Relaxed structures from a DFT study of the aqueous cleavage of the Si-N bond of Si(NH2)2(OH)-NHSiH3 (a cluster model of silicon nitride) by HCl; 3 further explicit waters, its parts already together

They can include metastable forms and fragments. Learned potentials proposed many of the starting structures.

The reactants' complex (1 Cl, 16 H, 3 N, 4 O and 2 Si atoms, singlet), relaxed in B3LYP-D4 in a continuum of water:
26
pbc="F F F"
N 2.504 1.501 1.2
Si 1.369 0.51 0.451
N 1.496 -1.247 1.022
O 1.755 0.408 -1.121
N -0.204 0.943 0.902
Si -0.822 2.527 1.264
Cl -2.821 -1.152 0.606
O 0.03 -0.952 -2.584
O -0.4 -2.723 -0.471
O -2.284 0.453 -2.038
H 3.439 1.635 0.823
H 2.446 1.748 2.185
H 1.309 -1.352 2.028
H 0.823 -1.877 0.52
H 1.13 -0.09 -1.733
H -0.939 0.22 0.85
H -0.43 3.516 0.228
H -0.32 3.03 2.569
H -2.298 2.429 1.32
H -0.497 -3.686 -0.424
H -2.542 -0.031 -1.217
H -0.806 -0.432 -2.492
H -0.106 -1.714 -1.978
H -1.246 -2.343 -0.12
H 2.434 -1.635 0.857
H -3.022 0.315 -2.651

The products' complex (1 Cl, 16 H, 3 N, 4 O and 2 Si atoms, singlet), relaxed in B3LYP-D4 in a continuum of water:
26
pbc="F F F"
N 0.492 -1.416 -1.506
Si 0.315 0.252 -1.855
N -1.568 0.224 -1.581
O 0.096 0.841 -3.393
N 0.38 -1.583 1.615
Si 1.492 -0.664 2.58
Cl 2.718 0.39 -2.163
O 0.465 1.389 -0.643
O -2.145 -0.342 1.24
O -1.286 2.334 1.285
H 1.359 -1.89 -1.739
H -0.626 2.06 0.609
H -1.979 1.151 -1.73
H -1.83 -0.061 -0.614
H 0.918 0.999 -3.882
H 0.226 -2.548 1.914
H 1.423 0.755 2.157
H 2.914 -1.099 2.478
H 1.077 -0.787 3.999
H -0.308 -2.041 -1.598
H -1.29 -0.801 1.452
H 1.377 1.663 -0.465
H -1.946 0.606 1.402
H -2.051 -0.409 -2.227
H -0.762 2.553 2.07
H 0.536 -1.575 0.596

An intermediate (1 Cl, 16 H, 3 N, 4 O and 2 Si atoms, singlet), relaxed in B3LYP-D4 in a continuum of water:
26
pbc="F F F"
N -1.84 1.838 1.515
Si -0.734 0.795 0.27
N 0.33 -0.334 -0.98
O -0.076 0.045 1.588
N -0.047 2.248 -0.374
Si 1.248 2.602 -1.468
Cl -1.84 -2.775 -1.316
O -2.148 0.189 -0.362
O 0.508 -4.028 0.329
O 1.844 -1.841 1.273
H -2.4 1.208 2.098
H -1.29 2.418 2.156
H -0.048 -1.296 -0.974
H 1.398 -2.665 0.948
H 0.626 -0.643 1.474
H -0.431 3.108 0.017
H 0.978 2.088 -2.838
H 2.532 1.989 -1.033
H 1.401 4.074 -1.522
H -2.504 2.46 1.042
H -0.243 -3.674 -0.207
H -2.131 -0.719 -0.742
H 1.036 -4.547 -0.298
H 1.328 -0.412 -0.757
H 2.243 -2.085 2.122
H 0.258 -0.042 -1.96

An intermediate (1 Cl, 16 H, 3 N, 4 O and 2 Si atoms, singlet), relaxed in B3LYP-D4 in a continuum of water:
26
pbc="F F F"
N 2.453 -1.315 -0.18
Si 0.665 -0.562 -0.46
N 1.324 1.041 -0.575
O 0.215 -1.171 1.012
N -1.18 0.2 -0.754
Si -2.58 -0.875 -0.379
Cl -1.553 -0.643 -3.832
O 0.508 -1.575 -1.756
O 1.08 2.333 1.945
O -0.805 0.57 2.819
H 0.811 1.738 -1.114
H 2.93 -0.911 0.632
H 2.318 1.145 -0.777
H -1.257 0.46 -1.752
H -0.24 -0.575 1.661
H -1.269 1.073 -0.219
H -3.764 -0.366 -1.104
H -2.807 -0.786 1.077
H -2.254 -2.252 -0.787
H 2.392 -2.323 -0.005
H -0.165 -1.359 -2.45
H -0.197 1.312 2.57
H 0.799 3.242 1.757
H 1.195 1.908 1.053
H -1.696 0.888 2.606
H 3.076 -1.199 -0.986

An intermediate (1 Cl, 16 H, 3 N, 4 O and 2 Si atoms, singlet), relaxed in B3LYP-D4 in a continuum of water:
26
pbc="F F F"
N -0.9 1.636 1.126
Si 0.493 0.646 0.164
N -0.023 -0.872 0.983
O 1.09 2.118 -0.501
N 2.133 -0.277 -0.585
Si 1.913 -1.156 -2.141
Cl 1.894 1.121 2.131
O -0.473 0.316 -1.215
O -2.595 -1.026 1.906
O -3.134 -0.389 -0.799
H -1.828 1.409 0.752
H -0.782 2.649 1.047
H 0.585 -1.15 1.752
H -1.625 -0.981 1.616
H 1.701 2.586 0.084
H 2.858 0.441 -0.698
H 1.57 -0.173 -3.185
H 0.878 -2.188 -1.949
H 3.208 -1.801 -2.467
H -0.92 1.41 2.124
H -3.09 -0.647 0.148
H -0.445 1.012 -1.885
H -2.748 -1.955 2.134
H -0.059 -1.661 0.334
H -2.201 -0.156 -1.009
H 2.5 -0.912 0.132

An intermediate (1 Cl, 16 H, 3 N, 4 O and 2 Si atoms, singlet), relaxed in B3LYP-D4 in a continuum of water:
26
pbc="F F F"
N 2.223 -1.581 -0.416
Si 0.484 -0.69 -0.443
N 1.428 0.978 -0.179
O 0.207 -0.963 1.183
N -1.122 0.376 -0.721
Si -2.659 -0.56 -0.858
Cl 0.968 -0.244 -2.831
O -0.28 -2.119 -0.969
O -1.462 2.248 1.446
O 0.706 1.284 2.417
H 1.068 1.749 -0.748
H 2.853 -1.233 0.315
H 2.429 0.931 -0.392
H -1.013 0.946 -1.568
H 0.403 -0.191 1.795
H -1.237 1.065 0.06
H -3.74 0.455 -0.819
H -2.79 -1.459 0.301
H -2.693 -1.257 -2.155
H 2.074 -2.575 -0.219
H -0.208 -2.28 -1.919
H -0.63 1.923 1.946
H -2.215 1.974 1.99
H 1.329 1.257 0.839
H 1.149 1.495 3.25
H 2.729 -1.527 -1.306

A reactant or product on its own (1 Cl, 5 H, 2 N, 1 O and 1 Si atoms, singlet), relaxed in B3LYP-D4 in a continuum of water:
10
pbc="F F F"
N -0.777 1.027 0.821
Si 0.245 -0.093 0.071
N -0.656 -1.129 -0.911
O 1.446 0.441 -0.921
Cl 1.238 -1.01 1.693
H -1.415 1.596 0.267
H -0.531 1.479 1.699
H -1.523 -1.541 -0.573
H -0.207 -1.716 -1.611
H 2.179 0.945 -0.537
